Relaxed structures from a DFT study of Co on Al's site in AlN (P63mc)

They can include metastable forms and reference structures, such as a clean host or a free molecule. Learned potentials proposed many of the starting structures, and made any amorphous part.

A periodic cell (Al149CoN150, charge +1, net moment 5 μB), relaxed in r2SCAN:
300
Lattice="15.5355 0 0 -7.7677 13.4541 0 0 0 14.9367" pbc="T T T"
Al 0.007 1.799 0.001
Al 3.106 1.795 0
Al 6.204 1.799 0.001
Al 9.292 1.808 0.01
Al 12.455 1.808 0.01
Al -1.552 4.488 0
Al 1.553 4.484 0
Al 4.658 4.484 0
Al 7.763 4.488 0
Al 10.873 4.488 0.002
Al -3.109 7.176 0
Al -0.003 7.171 0
Al 3.106 7.165 0.001
Al 6.214 7.171 0
Al 9.321 7.176 0
Al 1.554 9.835 0.01
Al 4.657 9.835 0.01
Al -4.662 9.865 0
Al -1.558 9.865 0.002
Al 7.769 9.865 0.002
Al -6.211 12.559 0
Al -3.113 12.559 0
Al -0.027 12.575 0.01
Al 6.239 12.575 0.01
N -0.002 1.793 1.9
N 3.106 1.794 1.9
N 6.214 1.793 1.9
N 9.319 1.794 1.9
N 12.428 1.794 1.9
N -1.555 4.484 1.899
N 1.552 4.485 1.9
N 4.659 4.485 1.9
N 7.766 4.484 1.899
N 10.873 4.484 1.901
N -3.108 7.176 1.9
N -0.001 7.176 1.899
N 3.106 7.177 1.9
N 6.212 7.176 1.899
N 9.32 7.176 1.9
N -4.662 9.867 1.9
N -1.554 9.867 1.901
N 1.553 9.866 1.9
N 4.658 9.866 1.9
N 7.765 9.867 1.901
N -6.216 12.558 1.899
N -3.108 12.558 1.899
N -0.001 12.558 1.9
N 3.106 12.557 1.901
N 6.213 12.558 1.9
Al 1.554 0.898 2.492
Al 4.657 0.898 2.492
Al 7.761 0.9 2.498
Al 10.873 0.93 2.5
Al 13.986 0.9 2.498
Al 0 3.589 2.492
Al 3.106 3.588 2.491
Al 6.211 3.589 2.492
Al 9.318 3.596 2.494
Al 12.429 3.596 2.494
Al -1.556 6.279 2.491
Al 1.552 6.277 2.492
Al 4.66 6.277 2.492
Al 7.767 6.279 2.491
Al 10.873 6.281 2.491
Al -3.11 8.969 2.491
Al -0.008 8.964 2.494
Al 3.106 8.963 2.498
Al 6.219 8.964 2.494
Al 9.322 8.969 2.491
Al 1.524 11.644 2.5
Al 4.688 11.644 2.5
Al -4.662 11.66 2.491
Al -1.563 11.658 2.494
Al 7.775 11.658 2.494
N 1.552 0.897 4.39
N 4.66 0.897 4.39
N 7.767 0.897 4.392
N 10.873 0.894 4.388
N 13.98 0.897 4.392
N -0.002 3.588 4.39
N 3.106 3.588 4.39
N 6.213 3.588 4.39
N 9.32 3.586 4.391
N 12.427 3.586 4.391
N -1.555 6.279 4.39
N 1.552 6.279 4.39
N 4.659 6.279 4.39
N 7.766 6.279 4.39
N 10.873 6.278 4.39
N -3.108 8.97 4.39
N 0 8.971 4.391
N 3.106 8.97 4.392
N 6.212 8.971 4.391
N 9.319 8.97 4.39
N -4.662 11.661 4.39
N -1.553 11.661 4.391
N 1.555 11.662 4.388
N 4.657 11.662 4.388
N 7.765 11.661 4.391
Al 0.001 1.796 4.982
Al 3.106 1.795 4.981
Al 6.21 1.796 4.982
Al 9.316 1.796 4.985
Al 12.43 1.796 4.985
Al -1.554 4.486 4.981
Al 1.553 4.485 4.98
Al 4.659 4.485 4.98
Al 7.765 4.486 4.981
Al 10.873 4.486 4.982
Al -3.109 7.176 4.981
Al -0.001 7.174 4.981
Al 3.106 7.172 4.982
Al 6.213 7.174 4.981
Al 9.32 7.176 4.981
Al -4.662 9.866 4.981
Al -1.556 9.866 4.982
Al 1.552 9.862 4.985
Al 4.66 9.862 4.985
Al 7.768 9.866 4.982
Al -6.214 12.558 4.982
Al -3.11 12.558 4.981
Al -0.005 12.559 4.985
Al 3.106 12.557 4.988
Al 6.217 12.559 4.985
N -0.002 1.794 6.881
N 3.106 1.794 6.88
N 6.213 1.794 6.881
N 9.321 1.793 6.882
N 12.426 1.793 6.882
N -1.555 4.485 6.88
N 1.552 4.485 6.88
N 4.659 4.485 6.88
N 7.767 4.485 6.88
N 10.873 4.484 6.881
N -3.108 7.176 6.88
N -0.001 7.176 6.88
N 3.106 7.176 6.881
N 6.213 7.176 6.88
N 9.32 7.176 6.88
N -4.662 9.867 6.88
N -1.555 9.867 6.881
N 1.552 9.867 6.882
N 4.659 9.867 6.882
N 7.766 9.867 6.881
N -6.216 12.557 6.88
N -3.108 12.557 6.88
N 0 12.557 6.882
N 3.106 12.557 6.884
N 6.212 12.557 6.882
Al 1.553 0.897 7.47
Al 4.658 0.897 7.47
Al 7.765 0.898 7.47
Al 10.873 0.899 7.472
Al 13.982 0.898 7.47
Al -0.001 3.589 7.47
Al 3.106 3.588 7.469
Al 6.212 3.589 7.469
Al 9.32 3.59 7.47
Al 12.427 3.59 7.47
Al -1.555 6.279 7.469
Al 1.552 6.278 7.469
Al 4.66 6.278 7.469
Al 7.767 6.279 7.469
Al 10.873 6.28 7.469
Al -3.109 8.969 7.469
Al -0.003 8.968 7.47
Al 3.106 8.968 7.47
Al 6.215 8.968 7.47
Al 9.321 8.969 7.469
Al -4.662 11.66 7.469
Al -1.557 11.66 7.47
Al 1.55 11.659 7.472
Al 4.661 11.659 7.472
Al 7.769 11.66 7.47
N 1.552 0.897 9.37
N 4.659 0.897 9.37
N 7.766 0.897 9.372
N 10.873 0.899 9.373
N 13.981 0.897 9.372
N -0.001 3.588 9.37
N 3.106 3.588 9.369
N 6.213 3.588 9.37
N 9.32 3.588 9.371
N 12.427 3.588 9.371
N -1.555 6.279 9.37
N 1.552 6.279 9.37
N 4.66 6.279 9.37
N 7.767 6.279 9.37
N 10.873 6.279 9.369
N -3.108 8.97 9.369
N -0.002 8.969 9.371
N 3.106 8.969 9.372
N 6.213 8.969 9.371
N 9.32 8.97 9.369
N -4.662 11.66 9.37
N -1.555 11.66 9.371
N 1.551 11.66 9.374
N 4.661 11.66 9.373
N 7.767 11.66 9.371
Al 3.106 12.557 9.943
Al 0.002 1.796 9.957
Al 3.106 1.795 9.957
Al 6.21 1.796 9.957
Al 9.317 1.797 9.954
Al 12.43 1.797 9.954
Al -1.554 4.486 9.957
Al 1.553 4.485 9.957
Al 4.659 4.484 9.957
Al 7.765 4.486 9.957
Al 10.873 4.487 9.957
Al -3.109 7.176 9.957
Al -0.002 7.174 9.957
Al 3.106 7.172 9.957
Al 6.213 7.174 9.957
Al 9.32 7.176 9.957
Al -4.662 9.866 9.957
Al -1.557 9.865 9.957
Al 1.551 9.862 9.954
Al 4.661 9.862 9.954
Al 7.768 9.865 9.957
Al -6.214 12.558 9.957
Al -3.11 12.558 9.957
Al -0.006 12.558 9.954
Al 6.217 12.558 9.954
N -0.001 1.794 11.859
N 3.106 1.794 11.858
N 6.212 1.794 11.859
N 9.32 1.793 11.861
N 12.427 1.793 11.861
N -1.555 4.484 11.859
N 1.552 4.485 11.858
N 4.659 4.485 11.858
N 7.767 4.484 11.859
N 10.873 4.484 11.859
N -3.108 7.176 11.858
N -0.001 7.176 11.859
N 3.106 7.175 11.859
N 6.212 7.176 11.859
N 9.32 7.176 11.858
N -4.662 9.867 11.858
N -1.554 9.867 11.859
N 1.553 9.867 11.861
N 4.658 9.867 11.861
N 7.766 9.867 11.859
N -6.216 12.558 11.859
N -3.108 12.557 11.859
N -0.001 12.558 11.861
N 3.106 12.557 11.852
N 6.212 12.558 11.861
Al 1.554 0.897 12.446
Al 4.657 0.897 12.446
Al 7.761 0.9 12.443
Al 10.873 0.897 12.41
Al 13.986 0.9 12.443
Al 0 3.589 12.446
Al 3.106 3.588 12.446
Al 6.212 3.589 12.446
Al 9.32 3.592 12.444
Al 12.427 3.592 12.444
Al -1.556 6.279 12.445
Al 1.552 6.277 12.446
Al 4.66 6.277 12.446
Al 7.767 6.279 12.445
Al 10.873 6.28 12.446
Al -3.11 8.969 12.446
Al -0.005 8.967 12.444
Al 3.106 8.964 12.443
Al 6.216 8.967 12.444
Al 9.321 8.969 12.446
Al -4.662 11.659 12.445
Al -1.559 11.658 12.444
Al 1.552 11.66 12.41
Al 4.659 11.661 12.41
Al 7.77 11.658 12.444
N 1.552 0.896 14.347
N 4.659 0.896 14.347
N 7.765 0.898 14.346
N 10.873 0.907 14.344
N 13.982 0.898 14.346
N -0.002 3.588 14.347
N 3.106 3.588 14.347
N 6.213 3.588 14.347
N 9.321 3.586 14.347
N 12.426 3.586 14.347
N -1.556 6.279 14.346
N 1.551 6.279 14.347
N 4.66 6.279 14.347
N 7.767 6.279 14.346
N 10.873 6.278 14.347
N -3.108 8.97 14.347
N 0 8.972 14.347
N 3.106 8.968 14.346
N 6.212 8.972 14.347
N 9.319 8.97 14.347
N -4.662 11.659 14.346
N -1.553 11.66 14.347
N 1.544 11.655 14.344
N 4.668 11.656 14.344
N 7.764 11.66 14.347
Co 3.106 12.557 14.934

A periodic cell (Al149CoN150, net moment 4 μB), relaxed in r2SCAN:
300
Lattice="15.5355 0 0 -7.7677 13.4541 0 0 0 14.9367" pbc="T T T"
Al 0.001 1.793 0.001
Al 3.106 1.793 0.001
Al 6.212 1.793 0.001
Al 9.307 1.805 0.008
Al 12.441 1.805 0.008
Al -1.551 4.488 0.002
Al 1.553 4.483 0.001
Al 4.659 4.483 0.001
Al 7.764 4.488 0.002
Al 10.874 4.486 0.001
Al -3.108 7.176 0.001
Al -0.001 7.172 0.001
Al 3.106 7.171 0.001
Al 6.214 7.172 0.001
Al 9.32 7.176 0.001
Al -4.661 9.866 0
Al -1.553 9.865 0
Al 1.552 9.852 0.006
Al 4.661 9.852 0.006
Al 7.766 9.865 0
Al -6.214 12.557 0.001
Al -3.109 12.557 0.001
Al -0.003 12.558 0.001
Al 6.216 12.558 0.001
N -0.001 1.794 1.901
N 3.106 1.794 1.901
N 6.213 1.794 1.901
N 9.318 1.8 1.905
N 12.431 1.8 1.905
N -1.552 4.487 1.902
N 1.553 4.484 1.901
N 4.66 4.484 1.901
N 7.765 4.487 1.902
N 10.874 4.486 1.902
N -3.107 7.176 1.901
N 0 7.175 1.902
N 3.106 7.176 1.902
N 6.213 7.175 1.902
N 9.32 7.176 1.901
N -4.661 9.867 1.901
N -1.554 9.867 1.901
N 1.553 9.866 1.904
N 4.66 9.866 1.904
N 7.767 9.867 1.901
N -6.214 12.557 1.901
N -3.108 12.557 1.901
N -0.003 12.558 1.899
N 6.215 12.558 1.899
N 3.106 12.569 1.953
Al 1.553 0.897 2.49
Al 4.66 0.897 2.49
Al 7.767 0.898 2.493
Al 10.874 0.912 2.498
Al 13.982 0.898 2.493
Al 0 3.588 2.491
Al 3.106 3.587 2.491
Al 6.213 3.588 2.491
Al 9.319 3.593 2.493
Al 12.429 3.593 2.493
Al -1.554 6.28 2.491
Al 1.553 6.278 2.491
Al 4.66 6.278 2.491
Al 7.767 6.28 2.491
Al 10.874 6.28 2.491
Al -3.108 8.97 2.49
Al -0.001 8.969 2.491
Al 3.106 8.97 2.493
Al 6.214 8.969 2.491
Al 9.32 8.97 2.49
Al -4.661 11.66 2.49
Al -1.555 11.66 2.49
Al 1.547 11.662 2.491
Al 4.666 11.662 2.491
Al 7.768 11.66 2.49
N 1.553 0.897 4.39
N 4.66 0.897 4.39
N 7.767 0.897 4.392
N 10.874 0.905 4.397
N 13.981 0.897 4.392
N -0.001 3.588 4.391
N 3.106 3.588 4.391
N 6.213 3.588 4.391
N 9.32 3.591 4.392
N 12.428 3.591 4.392
N -1.554 6.28 4.391
N 1.553 6.278 4.391
N 4.66 6.278 4.391
N 7.767 6.28 4.391
N 10.874 6.28 4.391
N -3.108 8.97 4.39
N -0.001 8.969 4.391
N 3.106 8.969 4.392
N 6.214 8.969 4.391
N 9.321 8.97 4.39
N -4.661 11.66 4.39
N -1.555 11.661 4.39
N 1.55 11.659 4.393
N 4.663 11.659 4.393
N 7.768 11.661 4.39
Al 0 1.794 4.98
Al 3.106 1.794 4.98
Al 6.213 1.794 4.98
Al 9.319 1.797 4.983
Al 12.429 1.797 4.983
Al -1.553 4.486 4.981
Al 1.553 4.485 4.98
Al 4.66 4.485 4.98
Al 7.766 4.486 4.981
Al 10.874 4.487 4.981
Al -3.108 7.176 4.98
Al -0.001 7.176 4.98
Al 3.106 7.175 4.98
Al 6.213 7.176 4.98
Al 9.321 7.176 4.98
Al -4.661 9.867 4.98
Al -1.554 9.867 4.979
Al 1.552 9.866 4.98
Al 4.661 9.866 4.98
Al 7.767 9.867 4.979
Al -6.215 12.557 4.979
Al -3.108 12.557 4.979
Al -0.002 12.558 4.981
Al 3.106 12.559 4.973
Al 6.215 12.558 4.981
N 0 1.794 6.88
N 3.106 1.794 6.88
N 6.213 1.794 6.88
N 9.32 1.795 6.882
N 12.429 1.795 6.882
N -1.554 4.485 6.881
N 1.553 4.484 6.88
N 4.66 4.484 6.88
N 7.767 4.485 6.881
N 10.874 4.486 6.881
N -3.108 7.176 6.88
N -0.001 7.175 6.88
N 3.106 7.174 6.879
N 6.213 7.175 6.88
N 9.321 7.176 6.88
N -4.661 9.866 6.88
N -1.555 9.866 6.879
N 1.553 9.866 6.88
N 4.66 9.866 6.88
N 7.767 9.866 6.879
N -6.215 12.557 6.879
N -3.108 12.557 6.879
N -0.002 12.558 6.881
N 3.106 12.558 6.877
N 6.214 12.558 6.881
Al 1.553 0.897 7.469
Al 4.66 0.897 7.469
Al 7.766 0.898 7.469
Al 10.874 0.898 7.467
Al 13.982 0.898 7.469
Al 0 3.588 7.47
Al 3.106 3.588 7.469
Al 6.213 3.588 7.47
Al 9.32 3.589 7.47
Al 12.428 3.589 7.47
Al -1.554 6.279 7.47
Al 1.553 6.278 7.469
Al 4.66 6.278 7.469
Al 7.767 6.279 7.47
Al 10.874 6.279 7.47
Al -3.108 8.97 7.469
Al -0.001 8.969 7.468
Al 3.106 8.968 7.467
Al 6.214 8.969 7.468
Al 9.321 8.97 7.469
Al -4.661 11.66 7.469
Al -1.555 11.66 7.469
Al 1.553 11.661 7.466
Al 4.66 11.661 7.466
Al 7.768 11.66 7.469
N 1.553 0.897 9.369
N 4.66 0.897 9.369
N 7.767 0.898 9.368
N 10.874 0.898 9.368
N 13.982 0.898 9.368
N -0.001 3.588 9.37
N 3.106 3.587 9.369
N 6.213 3.588 9.37
N 9.321 3.588 9.37
N 12.428 3.588 9.37
N -1.554 6.278 9.37
N 1.553 6.278 9.369
N 4.66 6.278 9.369
N 7.767 6.278 9.37
N 10.874 6.279 9.37
N -3.108 8.969 9.369
N -0.002 8.968 9.367
N 3.106 8.967 9.366
N 6.215 8.968 9.367
N 9.321 8.969 9.369
N -4.661 11.66 9.369
N -1.555 11.66 9.368
N 1.553 11.66 9.367
N 4.66 11.66 9.367
N 7.768 11.66 9.368
Al 0 1.794 9.959
Al 3.106 1.793 9.958
Al 6.213 1.794 9.959
Al 9.32 1.794 9.957
Al 12.428 1.794 9.957
Al -1.554 4.485 9.959
Al 1.553 4.484 9.959
Al 4.66 4.484 9.959
Al 7.767 4.485 9.959
Al 10.874 4.485 9.96
Al -3.108 7.176 9.959
Al -0.001 7.175 9.958
Al 3.106 7.174 9.958
Al 6.213 7.175 9.958
Al 9.321 7.176 9.959
Al -4.661 9.866 9.959
Al -1.554 9.866 9.958
Al 1.553 9.864 9.953
Al 4.66 9.864 9.953
Al 7.767 9.866 9.958
Al -6.215 12.557 9.958
Al -3.108 12.557 9.958
Al -0.002 12.558 9.954
Al 3.106 12.558 9.954
Al 6.215 12.558 9.954
N 0 1.794 11.859
N 3.106 1.793 11.859
N 6.213 1.794 11.859
N 9.32 1.794 11.858
N 12.428 1.794 11.858
N -1.554 4.484 11.859
N 1.553 4.484 11.859
N 4.66 4.484 11.859
N 7.767 4.484 11.859
N 10.874 4.484 11.86
N -3.108 7.175 11.859
N 0 7.174 11.858
N 3.106 7.173 11.858
N 6.213 7.174 11.858
N 9.321 7.175 11.859
N -4.661 9.866 11.859
N -1.553 9.866 11.859
N 1.554 9.861 11.851
N 4.659 9.861 11.851
N 7.766 9.866 11.859
N -6.215 12.557 11.858
N -3.108 12.557 11.858
N -0.003 12.559 11.852
N 3.106 12.559 11.856
N 6.216 12.559 11.852
Al 1.553 0.896 12.447
Al 4.66 0.896 12.447
Al 7.767 0.896 12.446
Al 10.874 0.898 12.443
Al 13.981 0.896 12.446
Al -0.001 3.587 12.448
Al 3.106 3.587 12.448
Al 6.213 3.587 12.448
Al 9.32 3.588 12.449
Al 12.428 3.588 12.449
Al -1.554 6.278 12.448
Al 1.553 6.277 12.448
Al 4.66 6.277 12.448
Al 7.767 6.278 12.448
Al 10.874 6.279 12.449
Al -3.107 8.969 12.448
Al 0.001 8.968 12.448
Al 3.106 8.967 12.446
Al 6.212 8.968 12.448
Al 9.32 8.969 12.448
Al -4.661 11.66 12.448
Al -1.554 11.66 12.447
Al 1.551 11.657 12.434
Al 4.662 11.657 12.434
Al 7.766 11.66 12.447
N 1.553 0.896 14.348
N 4.659 0.896 14.348
N 7.766 0.896 14.348
N 13.982 0.896 14.348
N 10.874 0.956 14.347
N 0 3.587 14.349
N 3.106 3.586 14.348
N 6.213 3.587 14.349
N 9.316 3.595 14.349
N 12.432 3.595 14.349
N -1.554 6.279 14.348
N 1.553 6.276 14.348
N 4.66 6.276 14.348
N 7.767 6.279 14.348
N 10.874 6.28 14.349
N -3.108 8.97 14.348
N -0.003 8.961 14.348
N 3.106 8.963 14.347
N 6.216 8.961 14.348
N 9.321 8.97 14.348
N 1.515 11.623 14.323
N 4.698 11.623 14.323
N -4.661 11.66 14.348
N -1.557 11.66 14.347
N 7.77 11.66 14.347
Co 3.106 12.567 14.923

A periodic cell (Al149CoN150, charge -1, net moment 3 μB), relaxed in r2SCAN:
300
Lattice="15.5355 0 0 -7.7677 13.4541 0 0 0 14.9367" pbc="T T T"
Al -0.005 1.792 0.001
Al 3.106 1.795 0.002
Al 6.216 1.792 0.001
Al 9.327 1.796 -0.001
Al 12.42 1.796 -0.001
Al -1.553 4.487 0.003
Al 1.553 4.484 0.002
Al 4.659 4.484 0.002
Al 7.764 4.487 0.003
Al -3.108 7.175 0.001
Al -0.002 7.173 0.003
Al 3.106 7.179 0.001
Al 6.213 7.173 0.003
Al 9.319 7.175 0.001
Al -4.662 9.867 0.001
Al 1.547 9.872 -0.001
Al 4.664 9.872 -0.001
Al -6.213 12.558 0.003
Al -3.111 12.558 0.003
Al 0.001 12.551 -0.001
Co 3.106 12.557 0.018
Al 6.211 12.551 -0.001
N 0 1.795 1.903
N 3.106 1.795 1.903
N 6.212 1.795 1.903
N 9.317 1.799 1.906
N 12.43 1.799 1.906
N -1.552 4.487 1.904
N 1.553 4.484 1.903
N 4.658 4.484 1.903
N 7.764 4.487 1.904
N 10.873 4.486 1.902
N -3.108 7.176 1.902
N -0.002 7.173 1.904
N 3.106 7.174 1.903
N 6.213 7.173 1.904
N 9.32 7.176 1.902
N -4.662 9.867 1.902
N -1.556 9.866 1.902
N 1.549 9.861 1.906
N 4.662 9.861 1.906
N 7.768 9.866 1.902
N -6.213 12.558 1.904
N -3.111 12.559 1.904
N -0.008 12.558 1.906
N 6.219 12.558 1.906
N 3.106 12.557 2.043
Al 1.551 0.897 2.49
Al 4.66 0.897 2.49
Al 7.771 0.894 2.488
Al 10.873 0.892 2.492
Al 13.976 0.894 2.488
Al -0.002 3.587 2.49
Al 3.106 3.588 2.491
Al 6.213 3.587 2.49
Al 9.32 3.586 2.488
Al 12.427 3.586 2.488
Al -1.555 6.279 2.491
Al 1.553 6.28 2.49
Al 4.659 6.28 2.49
Al 7.766 6.279 2.491
Al 10.873 6.278 2.489
Al -3.108 8.97 2.489
Al 0 8.97 2.488
Al 3.106 8.975 2.488
Al 6.211 8.97 2.488
Al 9.319 8.97 2.489
Al -4.662 11.661 2.491
Al -1.553 11.662 2.488
Al 1.557 11.663 2.492
Al 4.655 11.663 2.492
Al 7.765 11.662 2.488
N 1.553 0.898 4.391
N 4.658 0.898 4.391
N 7.765 0.898 4.393
N 10.873 0.916 4.406
N 13.982 0.898 4.393
N 0 3.589 4.391
N 3.106 3.588 4.392
N 6.212 3.589 4.391
N 9.318 3.593 4.391
N 12.429 3.593 4.391
N -1.556 6.279 4.392
N 1.552 6.278 4.391
N 4.659 6.278 4.391
N 7.767 6.279 4.392
N 10.873 6.28 4.391
N -3.11 8.969 4.39
N -0.005 8.966 4.391
N 3.106 8.968 4.392
N 6.216 8.966 4.391
N 9.321 8.969 4.39
N -4.662 11.66 4.392
N -1.56 11.659 4.391
N 1.536 11.651 4.406
N 4.675 11.651 4.406
N 7.772 11.659 4.391
Al 3.106 12.557 4.946
Al -0.002 1.794 4.978
Al 3.106 1.794 4.98
Al 6.214 1.794 4.978
Al 9.32 1.797 4.98
Al 12.427 1.797 4.98
Al -1.555 4.485 4.979
Al 1.552 4.485 4.98
Al 4.659 4.485 4.98
Al 7.766 4.485 4.979
Al 10.873 4.485 4.978
Al -3.109 7.176 4.979
Al -0.002 7.175 4.979
Al 3.106 7.177 4.978
Al 6.213 7.175 4.979
Al 9.32 7.176 4.979
Al -4.662 9.866 4.979
Al -1.555 9.866 4.978
Al 1.55 9.865 4.98
Al 4.662 9.865 4.98
Al 7.766 9.866 4.978
Al -6.215 12.557 4.979
Al -3.109 12.557 4.979
Al -0.004 12.556 4.98
Al 6.215 12.556 4.98
N 0.001 1.796 6.878
N 3.106 1.794 6.88
N 6.21 1.796 6.878
N 9.316 1.797 6.88
N 12.43 1.797 6.88
N -1.554 4.486 6.88
N 1.553 4.485 6.88
N 4.659 4.485 6.88
N 7.765 4.486 6.88
N 10.873 4.486 6.878
N -3.109 7.176 6.88
N -0.002 7.174 6.88
N 3.106 7.173 6.878
N 6.213 7.174 6.88
N 9.32 7.176 6.88
N -4.662 9.866 6.88
N -1.556 9.866 6.878
N 1.551 9.862 6.88
N 4.66 9.862 6.88
N 7.768 9.866 6.878
N -6.214 12.558 6.88
N -3.11 12.558 6.88
N -0.006 12.559 6.88
N 3.106 12.557 6.863
N 6.217 12.559 6.88
Al 1.552 0.897 7.469
Al 4.659 0.897 7.469
Al 7.765 0.898 7.466
Al 10.873 0.894 7.458
Al 13.982 0.898 7.466
Al -0.001 3.588 7.469
Al 3.106 3.588 7.47
Al 6.213 3.588 7.469
Al 9.32 3.588 7.468
Al 12.427 3.588 7.468
Al -1.555 6.279 7.47
Al 1.552 6.279 7.469
Al 4.659 6.279 7.469
Al 7.766 6.279 7.47
Al 10.873 6.278 7.47
Al -3.108 8.97 7.47
Al -0.002 8.97 7.468
Al 3.106 8.968 7.466
Al 6.213 8.97 7.468
Al 9.319 8.97 7.47
Al -4.662 11.661 7.47
Al -1.555 11.66 7.468
Al 1.555 11.662 7.458
Al 4.656 11.662 7.458
Al 7.767 11.66 7.468
N 1.553 0.897 9.369
N 4.659 0.897 9.369
N 7.764 0.899 9.362
N 10.873 0.897 9.358
N 13.983 0.899 9.362
N -0.001 3.588 9.369
N 3.106 3.588 9.37
N 6.212 3.588 9.369
N 9.32 3.591 9.366
N 12.427 3.591 9.366
N -1.555 6.279 9.369
N 1.552 6.278 9.369
N 4.659 6.278 9.369
N 7.767 6.279 9.369
N 10.873 6.279 9.37
N -3.109 8.969 9.37
N -0.004 8.968 9.366
N 3.106 8.967 9.362
N 6.215 8.968 9.366
N 9.32 8.969 9.37
N -4.662 11.66 9.369
N -1.557 11.659 9.366
N 1.552 11.661 9.358
N 4.659 11.661 9.358
N 7.769 11.659 9.366
Al -0.003 1.793 9.96
Al 3.106 1.793 9.96
Al 6.215 1.793 9.96
Al 9.32 1.792 9.954
Al 12.426 1.792 9.954
Al -1.556 4.484 9.96
Al 1.552 4.485 9.96
Al 4.66 4.485 9.96
Al 7.767 4.484 9.96
Al 10.873 4.483 9.961
Al -3.108 7.176 9.961
Al -0.001 7.177 9.96
Al 3.106 7.178 9.96
Al 6.213 7.177 9.96
Al 9.32 7.176 9.961
Al -4.662 9.867 9.961
Al -1.553 9.867 9.961
Al 1.553 9.868 9.954
Al 4.658 9.868 9.954
Al 7.765 9.867 9.961
Al -6.217 12.557 9.96
Al -3.107 12.557 9.96
Al 0 12.558 9.954
Al 3.106 12.557 9.961
Al 6.211 12.558 9.954
N 9.314 1.797 11.844
N 12.433 1.797 11.844
N 1.553 9.86 11.844
N 4.659 9.86 11.844
N -0.007 12.561 11.844
N 6.218 12.561 11.844
N 0 1.795 11.858
N 3.106 1.794 11.859
N 6.211 1.795 11.858
N -1.554 4.486 11.858
N 1.552 4.485 11.859
N 4.659 4.485 11.859
N 7.765 4.486 11.858
N 10.873 4.484 11.86
N -3.109 7.176 11.86
N -0.002 7.174 11.858
N 3.106 7.174 11.858
N 6.213 7.174 11.858
N 9.32 7.176 11.86
N -4.662 9.867 11.86
N -1.554 9.867 11.86
N 7.766 9.867 11.86
N -6.214 12.558 11.858
N -3.11 12.558 11.858
N 3.106 12.557 11.854
Al 1.551 0.897 12.45
Al 4.66 0.897 12.45
Al 7.771 0.895 12.448
Al 13.976 0.895 12.448
Al -0.002 3.587 12.45
Al 3.106 3.588 12.449
Al 6.214 3.587 12.45
Al 1.552 6.28 12.45
Al 4.659 6.28 12.45
Al 3.106 8.975 12.448
Al 10.873 0.9 12.46
Al 9.319 3.582 12.452
Al 12.428 3.582 12.452
Al -1.554 6.278 12.45
Al 7.765 6.278 12.45
Al 10.873 6.277 12.451
Al -3.107 8.971 12.451
Al 0.004 8.972 12.452
Al 6.207 8.972 12.452
Al 9.318 8.971 12.451
Al -4.662 11.662 12.45
Al -1.55 11.664 12.452
Al 1.55 11.659 12.46
Al 4.662 11.659 12.46
Al 7.762 11.664 12.452
N 1.555 0.899 14.35
N 4.657 0.899 14.35
N 7.762 0.9 14.347
N 13.985 0.9 14.347
N 10.873 1.01 14.313
N 0.002 3.589 14.35
N 3.106 3.588 14.349
N 6.21 3.589 14.35
N 9.308 3.604 14.35
N 12.438 3.604 14.35
N -1.554 6.278 14.349
N 1.553 6.276 14.35
N 4.659 6.276 14.35
N 7.766 6.278 14.349
N -3.11 8.969 14.35
N -0.009 8.952 14.35
N 3.106 8.964 14.347
N 6.221 8.952 14.35
N 1.455 11.604 14.313
N 4.757 11.604 14.313
N -4.662 11.661 14.349
N -1.574 11.662 14.35
N 7.786 11.662 14.35
N 10.873 6.28 14.35
N 9.321 8.969 14.35
Al 10.873 4.48 14.935
Al -1.551 9.869 14.935
Al 7.762 9.869 14.935
